Relaxed structures: R-3m BaGeF6(10-10) on Ia-3 In2O3(100)

2 cells of BaGeF6(10-10) on 1 of In2O3(100), with [1-213] along [001]; the film is strained by +1.7% and −1.3% in the plane and +0.5% along its normal. The learned potential PET-MAD placed the film on the substrate, for up to three pairs of terminations. DFT then relaxed up to 6 Å on each side of the interface, with the rest of the substrate held and the rest of the film rigid, and the same atoms of each slab alone.

The interface (18 Ba, 108 F, 18 Ge, 64 In and 96 O atoms), relaxed in r2SCAN+rVV10:
304
Lattice="10.1503 0 0 0 10.1503 0 0 0 56" pbc="T T F"
O 9.063 6.175 7.323
In 9.81 7.582 8.532
In 8.007 5.124 8.741
In 4.911 7.549 8.85
O 1.586 8.314 8.975
In 2.464 0.05 9.064
O 6.762 7.004 9.084
O 3.758 1.6 9.428
O 9.254 3.575 9.538
O 6.848 0.972 9.622
O 3.711 6.112 9.629
O 8.887 9.05 9.62
O 6.502 4.15 9.812
O 4.014 9.008 9.93
O 1.096 1.173 10.073
O 9.12 6.37 10.202
In 7.719 2.528 10.649
In 5.231 0.528 10.764
In 2.558 7.486 10.877
In 7.685 7.775 10.926
In 2.567 2.405 10.994
In 5.186 5.231 10.962
In 10.078 9.917 11.048
In 10.044 4.728 11.074
O 6.163 8.992 11.845
O 9.011 1.278 11.937
O 3.969 3.799 11.866
O 1.167 6.225 11.885
O 1.588 8.976 12.129
O 3.58 1.018 12.245
O 1.238 3.496 12.237
O 6.661 6.248 12.182
O 6.303 1.668 12.305
O 8.538 3.937 12.308
O 3.912 6.586 12.33
O 8.939 8.676 12.462
In 7.537 0.091 13.107
In 2.576 5.068 13.116
In 0.34 7.61 13.445
In 5.429 7.638 13.414
In 4.767 2.494 13.465
In 9.784 2.545 13.463
In 7.593 5.089 13.781
In 2.547 10.12 13.77
O 1.201 1.568 14.543
O 6.276 3.507 14.543
O 8.949 6.643 14.543
O 3.874 8.582 14.543
O 8.582 1.111 14.634
O 3.507 3.964 14.634
O 1.568 6.186 14.634
O 6.643 9.04 14.634
O 3.964 1.201 15.001
O 9.04 3.874 15.001
O 6.186 6.276 15.001
O 1.111 8.949 15.001
In 0 0.34 15.97
In 2.538 2.538 15.97
In 7.613 2.538 15.97
In 5.075 4.735 15.97
In 0 5.415 15.97
In 2.538 7.613 15.97
In 7.613 7.613 15.97
In 5.075 9.81 15.97
O 6.186 1.201 16.94
O 1.111 3.874 16.94
O 3.964 6.276 16.94
O 9.04 8.949 16.94
O 1.568 1.111 17.307
O 6.643 3.964 17.307
O 8.582 6.186 17.307
O 3.507 9.04 17.307
O 8.949 1.568 17.397
O 3.874 3.507 17.397
O 1.201 6.643 17.397
O 6.276 8.582 17.397
In 7.613 0 18.168
In 2.538 5.075 18.168
In 0.34 2.538 18.508
In 5.415 2.538 18.508
In 4.735 7.613 18.508
In 9.81 7.613 18.508
In 2.538 0 18.848
In 7.613 5.075 18.848
O 3.874 1.568 19.619
O 8.949 3.507 19.619
O 6.276 6.643 19.619
O 1.201 8.582 19.619
O 6.643 1.111 19.709
O 1.568 3.964 19.709
O 3.507 6.186 19.709
O 8.582 9.04 19.709
O 1.111 1.201 20.076
O 6.186 3.874 20.076
O 9.04 6.276 20.076
O 3.964 8.949 20.076
In 5.075 0.34 21.046
In 2.538 2.538 21.046
In 7.613 2.538 21.046
In 0 4.735 21.046
In 5.075 5.415 21.046
In 2.538 7.613 21.046
In 7.613 7.613 21.046
In 0 9.81 21.046
O 9.04 1.201 22.015
O 3.964 3.874 22.015
O 1.111 6.276 22.015
O 6.186 8.949 22.015
O 3.507 1.111 22.382
O 8.582 3.964 22.382
O 6.643 6.186 22.382
O 1.568 9.04 22.382
O 6.276 1.568 22.472
O 1.201 3.507 22.472
O 3.874 6.643 22.472
O 8.949 8.582 22.472
In 2.555 5.066 23.209
In 7.605 0.025 23.263
In 4.729 2.512 23.618
In 9.803 2.548 23.564
In 0.352 7.618 23.572
In 5.415 7.623 23.563
In 7.57 5.081 23.938
In 2.609 10.074 23.919
O 1.194 1.491 24.586
O 3.483 3.928 24.744
O 1.591 6.196 24.69
O 3.878 8.493 24.692
O 8.597 1.179 24.829
O 6.244 3.533 24.753
O 8.918 6.671 24.821
O 6.588 9.074 24.761
O 9.009 3.942 25.137
O 1.151 8.902 25.09
O 3.986 1.142 25.203
O 6.187 6.316 25.19
In 0.059 0.261 26.021
In 2.425 2.443 26.019
In 0.099 5.449 25.998
In 4.96 4.846 26.119
In 7.584 7.752 26.094
In 7.66 2.623 26.153
In 2.541 7.561 26.201
In 4.992 9.599 26.259
O 0.988 3.796 26.91
O 9.008 9.044 26.947
O 6.301 1.036 26.975
O 3.775 6.119 27.242
O 3.627 3.441 27.403
O 1.061 6.613 27.419
O 3.357 9.07 27.394
O 1.373 1.048 27.477
O 6.52 3.986 27.519
O 6.396 8.526 27.668
O 8.707 1.779 27.892
In 5.22 2.421 27.957
In 7.726 10.053 28.212
In 2.276 5.041 28.265
In 0.359 2.519 28.538
F 8.902 6.095 28.857
F 3.905 1.131 29.147
F 9.682 8.514 29.548
Ba 2.146 9.228 29.464
O 1.379 3.809 29.692
F 6.174 1.846 29.868
F 4.413 3.46 29.986
F 1.17 6.641 30.015
Ba 6.983 4.686 30.149
Ge 9.583 6.916 30.327
F 7.932 0.137 30.483
F 0.216 0.932 30.684
Ge 4.504 1.814 30.752
F 8.614 2.656 30.843
F 7.839 7.251 30.771
F 3.283 5.542 30.901
F 9.405 5.294 31.12
F 4.845 0.147 31.179
F 2.85 1.786 31.297
F 3.74 7.972 31.544
Ge 8.915 1.132 31.747
F 5.572 6.291 31.679
F 10.098 7.588 31.902
F 5.248 2.596 32.125
Ba 1.395 3.934 32.237
Ge 3.888 6.384 32.347
Ba 6.473 8.788 32.519
F 7.378 1.304 32.664
F 9.152 9.765 32.661
F 9.843 2.03 32.986
F 2.228 6.482 33.038
F 7.307 4.684 33.099
F 4.051 4.774 33.142
F 2.201 9.808 33.106
F 4.661 0.252 33.816
F 9.731 5.297 33.824
F 8.007 7.101 33.821
F 4.606 7.189 33.794
F 2.933 2.072 33.882
Ge 3.007 0.39 34.515
Ge 8.096 5.446 34.528
Ba 0.512 8.007 34.463
Ba 5.541 2.935 34.637
F 1.366 3.879 35.191
F 6.441 8.954 35.191
F 1.388 0.548 35.285
F 8.129 3.803 35.262
F 6.464 5.623 35.285
F 3.054 8.878 35.262
F 7.189 1.174 35.912
F 3.777 4.431 35.891
F 2.114 6.249 35.912
F 8.852 9.507 35.891
F 3.801 1.104 35.981
F 8.876 6.179 35.981
Ba 9.773 2.066 36.642
Ge 2.16 4.604 36.642
Ba 4.698 7.141 36.642
Ge 7.235 9.679 36.642
F 5.595 3.033 37.299
F 0.52 8.108 37.299
F 2.208 2.957 37.37
F 0.542 4.777 37.394
F 7.284 8.032 37.37
F 5.618 9.852 37.394
F 1.268 0.328 38.021
F 8.006 3.586 37.999
F 6.343 5.403 38.021
F 2.931 8.661 37.999
F 8.03 0.258 38.09
F 2.955 5.333 38.09
Ba 3.852 1.22 38.751
Ge 6.389 3.758 38.75
Ba 8.927 6.295 38.751
Ge 1.314 8.833 38.75
F 9.824 2.187 39.408
F 4.749 7.262 39.408
F 6.438 2.111 39.479
F 4.772 3.931 39.502
F 1.363 7.186 39.479
F 9.847 9.007 39.502
F 2.085 2.74 40.108
F 0.422 4.558 40.129
F 7.16 7.815 40.108
F 5.497 9.633 40.129
F 7.184 4.487 40.198
F 2.109 9.562 40.198
Ba 8.081 0.374 40.859
Ge 0.468 2.912 40.859
Ba 3.006 5.449 40.859
Ge 5.543 7.987 40.859
F 3.903 1.341 41.517
F 8.978 6.417 41.517
F 0.517 1.265 41.588
F 9.001 3.086 41.611
F 5.592 6.34 41.588
F 3.926 8.161 41.611
F 6.314 1.894 42.217
F 4.651 3.712 42.238
F 1.239 6.969 42.217
F 9.726 8.787 42.238
F 1.263 3.641 42.307
F 6.338 8.716 42.307
Ge 4.697 2.062 42.961
Ba 7.235 4.621 42.998
Ge 9.773 7.137 42.961
Ba 2.16 9.696 42.998
F 4.784 0.41 43.678
F 3.076 2.21 43.721
F 9.859 5.485 43.678
F 8.151 7.285 43.721
F 8.068 0.374 43.755
F 2.993 5.449 43.755
F 0.343 1.047 44.299
F 5.418 6.123 44.299
F 5.502 2.807 44.399
F 8.696 2.802 44.352
F 0.426 7.882 44.399
F 3.621 7.877 44.352
Ge 8.898 1.187 45.133
Ba 1.236 3.689 45.093
Ge 3.823 6.262 45.133
Ba 6.311 8.765 45.093
F 7.354 4.798 45.771
F 2.279 9.873 45.771
F 3.964 4.625 45.901
F 9.039 9.7 45.901
F 7.283 1.275 45.958
F 2.207 6.35 45.958
F 4.688 0.311 46.489
F 9.729 1.989 46.465
F 9.763 5.386 46.489
F 4.654 7.064 46.465
F 2.893 2.1 46.554
F 7.968 7.176 46.554
Ba 5.632 2.985 47.1
Ba 0.556 8.06 47.1
Ge 3.038 0.424 47.293
Ge 8.113 5.499 47.293
F 8.22 3.833 47.92
F 3.145 8.909 47.92
F 1.404 0.489 47.998
F 6.479 5.564 47.998
F 3.898 1.239 48.634
F 8.974 6.314 48.634

The strained slab of R-3m BaGeF6(10-10) alone (18 Ba, 108 F and 18 Ge atoms), relaxed in r2SCAN+rVV10:
144
Lattice="10.1503 0 0 0 10.1503 0 0 0 33.6" pbc="T T F"
F 3.817 1.181 6.944
F 8.892 6.257 6.945
F 6.315 1.931 7.591
F 4.578 3.663 7.642
F 1.24 7.007 7.589
F 9.653 8.738 7.643
Ge 4.674 2.001 8.28
Ge 9.75 7.076 8.281
Ba 7.158 4.511 8.459
Ba 2.083 9.586 8.459
F 4.821 0.332 9.032
F 9.896 5.407 9.032
F 8.129 0.416 9.102
F 3.023 2.128 9.078
F 3.052 5.493 9.102
F 8.098 7.203 9.077
F 0.428 1.135 9.601
F 8.818 2.863 9.645
F 5.503 6.211 9.601
F 3.743 7.938 9.645
F 5.427 2.714 9.801
F 0.35 7.791 9.801
Ge 8.963 1.232 10.427
Ge 3.887 6.307 10.427
Ba 1.4 3.8 10.477
Ba 6.476 8.876 10.477
F 7.285 4.694 11.147
F 2.211 9.768 11.147
F 4.09 4.7 11.223
F 9.167 9.775 11.22
F 7.368 1.381 11.261
F 2.293 6.455 11.261
F 4.637 0.207 11.839
F 9.791 2.05 11.805
F 9.713 5.282 11.84
F 4.716 7.125 11.804
F 2.923 2.012 11.877
F 7.998 7.087 11.877
Ge 3.014 0.359 12.59
Ba 5.554 2.875 12.566
Ge 8.089 5.434 12.59
Ba 0.479 7.95 12.566
F 1.374 3.859 13.241
F 6.449 8.934 13.241
F 1.397 0.528 13.335
F 8.137 3.783 13.312
F 6.472 5.603 13.335
F 3.062 8.858 13.312
F 3.785 4.411 13.941
F 8.86 9.486 13.941
F 3.809 1.083 14.032
F 7.197 1.154 13.963
F 2.122 6.229 13.963
F 8.884 6.159 14.032
Ba 9.781 2.046 14.692
Ge 2.168 4.584 14.692
Ba 4.706 7.121 14.692
Ge 7.243 9.659 14.692
F 5.603 3.013 15.35
F 0.528 8.088 15.35
F 2.216 2.937 15.421
F 0.551 4.757 15.444
F 7.292 8.012 15.421
F 5.626 9.832 15.444
F 8.014 3.565 16.05
F 2.939 8.64 16.05
F 8.038 0.238 16.14
F 1.276 0.308 16.071
F 2.963 5.313 16.14
F 6.351 5.383 16.071
Ba 3.86 1.2 16.801
Ge 6.397 3.738 16.801
Ba 8.935 6.275 16.801
Ge 1.322 8.813 16.801
F 6.446 2.091 17.53
F 9.832 2.167 17.458
F 1.371 7.166 17.53
F 4.757 7.242 17.458
F 4.78 3.911 17.553
F 9.855 8.986 17.553
F 2.093 2.72 18.159
F 0.43 4.537 18.18
F 7.192 4.467 18.249
F 7.168 7.795 18.159
F 2.117 9.542 18.249
F 5.505 9.613 18.18
Ba 8.089 0.354 18.91
Ge 0.476 2.892 18.91
Ba 3.014 5.429 18.91
Ge 5.551 7.967 18.91
F 0.525 1.245 19.638
F 3.911 1.321 19.567
F 5.6 6.32 19.638
F 8.986 6.396 19.567
F 9.009 3.065 19.661
F 3.934 8.14 19.661
F 6.322 1.874 20.267
F 4.66 3.692 20.288
F 1.247 6.949 20.267
F 9.735 8.767 20.288
F 1.271 3.621 20.358
F 6.346 8.696 20.358
Ge 4.705 2.042 21.011
Ba 7.243 4.601 21.048
Ge 9.781 7.117 21.011
Ba 2.168 9.676 21.048
F 4.792 0.39 21.729
F 9.867 5.465 21.729
F 8.076 0.354 21.805
F 3.084 2.189 21.772
F 3.001 5.429 21.805
F 8.159 7.265 21.772
F 0.351 1.027 22.35
F 5.426 6.102 22.35
F 5.51 2.787 22.45
F 8.704 2.782 22.402
F 0.435 7.862 22.45
F 3.629 7.857 22.402
Ba 1.244 3.669 23.144
Ba 6.319 8.745 23.144
Ge 8.906 1.167 23.183
Ge 3.831 6.242 23.183
F 7.362 4.777 23.822
F 2.287 9.853 23.822
F 7.291 1.255 24.009
F 3.972 4.604 23.951
F 2.216 6.33 24.009
F 9.047 9.68 23.951
F 4.696 0.29 24.54
F 9.737 1.969 24.516
F 9.771 5.366 24.54
F 4.662 7.044 24.516
F 2.901 2.08 24.605
F 7.976 7.156 24.605
Ba 5.64 2.965 25.15
Ba 0.565 8.04 25.15
Ge 3.046 0.404 25.344
Ge 8.121 5.479 25.344
F 1.412 0.469 26.048
F 8.229 3.813 25.97
F 6.487 5.544 26.048
F 3.154 8.888 25.97
F 3.907 1.219 26.685
F 8.982 6.294 26.685

The interface (18 Ba, 108 F, 18 Ge, 64 In and 96 O atoms), relaxed in r2SCAN+rVV10:
304
Lattice="10.1503 0 0 0 10.1503 0 0 0 56" pbc="T T F"
O 6.409 3.886 7.131
O 8.836 6.259 7.13
In 5.575 2.577 8.339
In 9.663 7.572 8.34
In 7.619 5.078 8.363
In 2.544 0 8.892
O 3.721 1.761 9.033
O 1.368 8.387 9.031
O 6.556 1.081 9.398
O 8.963 3.626 9.374
O 6.267 6.527 9.371
O 8.681 9.07 9.394
O 1.162 1.143 9.878
O 3.92 9.009 9.884
O 6.185 3.774 9.981
O 9.039 6.376 9.978
In 7.704 2.471 10.643
In 7.526 7.684 10.641
In 5.189 0.315 10.745
In 10.041 9.839 10.745
In 2.545 2.448 10.795
In 9.93 4.764 10.826
In 5.3 5.39 10.823
In 2.536 7.704 10.796
O 9.044 1.218 11.745
O 3.901 3.886 11.659
O 1.177 6.267 11.66
O 6.186 8.935 11.745
O 1.169 3.529 11.998
O 3.909 6.622 11.998
O 3.561 1.08 12.05
O 1.516 9.072 12.05
O 6.309 1.545 12.202
O 8.54 3.906 12.177
O 6.691 6.246 12.176
O 8.921 8.608 12.202
In 2.538 5.075 12.907
In 7.613 0.001 12.961
In 4.769 2.532 13.264
In 9.796 2.534 13.281
In 0.306 7.62 13.265
In 5.43 7.617 13.28
In 2.538 0 13.624
In 7.613 5.076 13.654
O 1.201 1.568 14.382
O 6.276 3.507 14.382
O 8.949 6.643 14.382
O 3.874 8.582 14.382
O 8.582 1.111 14.473
O 3.507 3.964 14.473
O 1.568 6.186 14.473
O 6.643 9.04 14.473
O 3.964 1.201 14.84
O 9.04 3.874 14.84
O 6.186 6.276 14.84
O 1.111 8.949 14.84
In 0 0.34 15.809
In 2.538 2.538 15.809
In 7.613 2.538 15.809
In 5.075 4.735 15.809
In 0 5.415 15.809
In 2.538 7.613 15.809
In 7.613 7.613 15.809
In 5.075 9.81 15.809
O 6.186 1.201 16.779
O 1.111 3.874 16.779
O 3.964 6.276 16.779
O 9.04 8.949 16.779
O 1.568 1.111 17.146
O 6.643 3.964 17.146
O 8.582 6.186 17.146
O 3.507 9.04 17.146
O 8.949 1.568 17.236
O 3.874 3.507 17.236
O 1.201 6.643 17.236
O 6.276 8.582 17.236
In 7.613 0 18.007
In 2.538 5.075 18.007
In 0.34 2.538 18.347
In 5.415 2.538 18.347
In 4.735 7.613 18.347
In 9.81 7.613 18.347
In 2.538 0 18.687
In 7.613 5.075 18.687
O 6.643 1.111 19.548
O 3.874 1.568 19.458
O 8.949 3.507 19.458
O 1.568 3.964 19.548
O 3.507 6.186 19.548
O 6.276 6.643 19.458
O 1.201 8.582 19.458
O 8.582 9.04 19.548
O 1.111 1.201 19.915
O 6.186 3.874 19.915
O 9.04 6.276 19.915
O 3.964 8.949 19.915
In 5.075 0.34 20.884
In 2.538 2.538 20.884
In 7.613 2.538 20.884
In 0 4.735 20.884
In 5.075 5.415 20.884
In 2.538 7.613 20.884
In 7.613 7.613 20.884
In 0 9.81 20.884
O 9.04 1.201 21.854
O 3.964 3.874 21.854
O 1.111 6.276 21.854
O 6.186 8.949 21.854
O 3.507 1.111 22.221
O 8.582 3.964 22.221
O 6.643 6.186 22.221
O 1.568 9.04 22.221
O 6.276 1.568 22.311
O 1.201 3.507 22.311
O 3.874 6.643 22.311
O 8.949 8.582 22.311
In 2.541 5.07 23.042
In 7.614 0.01 23.074
In 4.715 2.528 23.424
In 9.842 2.544 23.439
In 0.344 7.606 23.406
In 5.403 7.613 23.435
In 2.529 0.012 23.738
In 7.63 5.098 23.813
O 3.857 8.627 24.421
O 1.23 1.567 24.515
O 3.449 3.902 24.532
O 1.573 6.197 24.519
O 8.643 1.118 24.627
O 6.602 9.077 24.612
O 6.259 3.522 24.681
O 8.996 6.672 24.748
O 1.087 8.921 24.924
O 3.934 1.239 24.966
O 6.302 6.285 25.046
O 8.991 3.908 25.062
In 4.882 4.744 25.841
In 0.103 0.291 25.922
In 7.626 2.441 25.931
In 0.189 5.406 25.944
In 7.647 7.808 25.933
In 4.976 9.864 25.92
In 2.467 7.623 25.956
In 2.599 2.479 26.11
O 4.042 6.39 26.616
O 6.278 1.105 26.763
O 1.104 3.814 26.845
O 8.89 9.225 26.89
O 3.507 9.034 27.133
O 1.377 1.101 27.323
O 3.878 3.679 27.335
O 1.247 6.537 27.328
O 6.461 8.431 27.616
O 8.566 2.041 27.887
In 7.534 0.108 28.078
In 4.672 7.631 28.164
In 0.359 2.582 28.38
In 2.502 5.034 28.392
F 8.989 5.293 28.925
F 4.355 0.074 29.109
O 3.554 6.598 29.418
F 9.584 7.821 29.481
F 4.854 2.578 29.703
O 1.55 3.528 29.654
F 6.661 0.874 29.885
F 1.11 6.078 30.148
Ge 9.502 6.296 30.367
Ge 4.848 1.011 30.516
Ba 2.156 8.504 30.541
Ba 7.131 3.679 30.603
F 7.728 6.497 30.712
F 3.168 1.095 31.105
F 3.45 4.657 31.223
F 8.339 9.566 31.209
F 9.448 4.732 31.305
F 5.089 9.566 31.314
F 8.929 1.931 31.437
F 0.565 0.254 31.628
F 9.956 7.147 31.907
F 5.527 1.86 31.955
F 5.746 5.355 32.04
F 4.036 7.156 32.009
Ba 1.495 3.07 32.244
Ge 9.121 0.424 32.465
Ge 4.049 5.482 32.667
Ba 6.639 8.01 32.731
F 7.506 0.632 33.239
F 2.331 5.676 33.215
F 7.502 3.721 33.282
F 2.371 8.848 33.275
F 4.102 3.844 33.427
F 9.323 9.1 33.472
F 9.92 1.414 33.722
F 3.003 1.118 33.939
F 8.079 6.177 33.947
F 9.89 4.492 34.001
F 4.811 9.554 34.017
F 4.75 6.195 34.158
Ba 5.642 2.05 34.737
Ge 8.24 4.557 34.713
Ba 0.593 7.12 34.713
Ge 3.144 9.657 34.704
F 1.578 2.936 35.368
F 6.577 4.625 35.439
F 6.653 8.011 35.368
F 1.502 9.7 35.439
F 8.397 2.959 35.462
F 3.322 8.034 35.462
F 7.206 0.272 36.068
F 3.949 3.685 36.09
F 2.131 5.348 36.068
F 9.024 8.76 36.09
F 3.878 0.296 36.159
F 8.953 5.371 36.159
Ba 9.916 1.193 36.819
Ge 2.303 3.73 36.819
Ba 4.84 6.268 36.819
Ge 7.378 8.805 36.819
F 5.807 2.09 37.477
F 0.656 3.779 37.548
F 0.732 7.166 37.477
F 5.731 8.854 37.548
F 2.476 2.113 37.571
F 7.551 7.188 37.571
F 8.178 2.839 38.198
F 6.36 4.502 38.177
F 3.103 7.914 38.198
F 1.285 9.577 38.177
F 3.032 4.526 38.267
F 8.107 9.601 38.267
Ba 3.995 0.347 38.928
Ge 6.532 2.884 38.928
Ba 9.07 5.423 38.928
Ge 1.457 7.96 38.928
F 10.037 1.245 39.586
F 4.962 6.32 39.586
F 6.706 1.267 39.68
F 4.886 2.933 39.657
F 1.631 6.343 39.68
F 9.961 8.008 39.657
F 2.257 1.993 40.307
F 0.439 3.656 40.286
F 7.332 7.068 40.307
F 5.514 8.731 40.286
F 7.261 3.68 40.376
F 2.186 8.755 40.376
Ge 0.611 2.039 41.037
Ba 3.149 4.577 41.037
Ge 5.686 7.114 41.037
Ba 8.224 9.652 41.037
F 4.116 0.399 41.694
F 9.191 5.474 41.694
F 0.785 0.421 41.788
F 9.115 2.087 41.766
F 5.86 5.497 41.788
F 4.04 7.162 41.766
F 6.486 1.147 42.416
F 4.668 2.81 42.394
F 1.411 6.222 42.416
F 9.743 7.885 42.394
F 1.34 2.834 42.485
F 6.416 7.909 42.485
Ge 4.836 1.193 43.138
Ge 9.912 6.268 43.138
Ba 7.395 3.731 43.175
Ba 2.32 8.806 43.175
F 3.184 1.279 43.856
F 3.148 4.563 43.932
F 10.059 4.646 43.899
F 8.259 6.354 43.856
F 8.223 9.638 43.932
F 4.984 9.722 43.899
F 0.501 0.117 44.529
F 8.897 1.913 44.477
F 5.577 5.192 44.529
F 3.822 6.988 44.477
F 5.581 1.997 44.577
F 0.506 7.072 44.577
Ge 9.036 0.318 45.31
Ba 1.389 2.807 45.271
Ge 3.961 5.393 45.31
Ba 6.464 7.882 45.271
F 7.572 3.85 45.949
F 2.497 8.925 45.949
F 7.399 0.46 46.078
F 4.049 3.778 46.136
F 2.324 5.535 46.078
F 9.124 8.853 46.136
F 9.838 1.149 46.643
F 4.763 6.224 46.643
F 3.085 1.184 46.667
F 9.95 4.463 46.732
F 8.16 6.259 46.667
F 4.875 9.539 46.732
Ba 5.76 2.127 47.277
Ba 0.684 7.202 47.277
Ge 8.274 4.609 47.471
Ge 3.199 9.684 47.471
F 6.608 4.716 48.098
F 1.533 9.791 48.098
F 8.339 2.975 48.175
F 3.263 8.05 48.175
F 4.013 0.394 48.812
F 9.089 5.469 48.812
